Relaxed surfaces of HfTi3AlMg3N8 (R-3m)

Miller indices refer to the conventional cell with roughly a = 6.0 Å, c = 14.9 Å. A slab's termination, or an adsorbate's site, needn't be the most stable one. Unless it was free, the lattice is the bulk crystal's, which may come from another functional.

A (01-12) slab (3 Al, 3 Hf, 9 Mg, 24 N and 9 Ti atoms), relaxed in PBEsol with the first 16 atoms held:
48
Lattice="6.0085 0 0 0 6.0702 0 0 0 25.7798" pbc="T T F"
Al 0 0.061 11.813
Ti 3.004 0.061 11.813
N 1.498 1.513 11.77
N 4.511 1.513 11.77
Mg 0 3.097 11.813
Hf 3.004 3.097 11.813
N 1.498 4.68 11.855
N 4.511 4.68 11.855
N 0 0.031 13.899
N 3.004 0.003 13.886
Mg 1.502 1.61 13.948
Mg 4.506 1.61 13.948
Ti 1.502 4.645 13.948
Ti 4.506 4.645 13.948
N 0 3.216 14.01
N 3.004 3.189 13.997
Mg 3.004 0.011 7.508
N 1.495 4.488 7.471
N 4.514 4.488 7.471
N 1.492 1.615 7.552
N 4.516 1.615 7.552
Hf 0 6.055 7.572
Ti 0 3.051 7.701
Al 3.004 3.099 7.673
N 0 2.999 9.605
N 3.004 3.01 9.644
N 0 0.083 9.658
N 3.004 0.124 9.715
Ti 1.538 1.53 9.691
Ti 4.471 1.53 9.691
Mg 1.512 4.601 9.683
Mg 4.496 4.601 9.683
N 1.504 4.61 16.045
N 4.505 4.61 16.045
Hf 0 0.098 16.089
Mg 3.004 0.105 16.088
N 1.515 1.709 16.14
N 4.493 1.709 16.14
Ti 0 3.198 16.074
Al 3.004 3.188 16.093
Ti 1.541 1.688 18.104
Ti 4.467 1.688 18.104
N 3.004 3.113 18.149
N 0 0.262 18.203
N 0 3.087 18.186
N 3.004 0.298 18.327
Mg 1.526 4.707 18.271
Mg 4.482 4.707 18.271
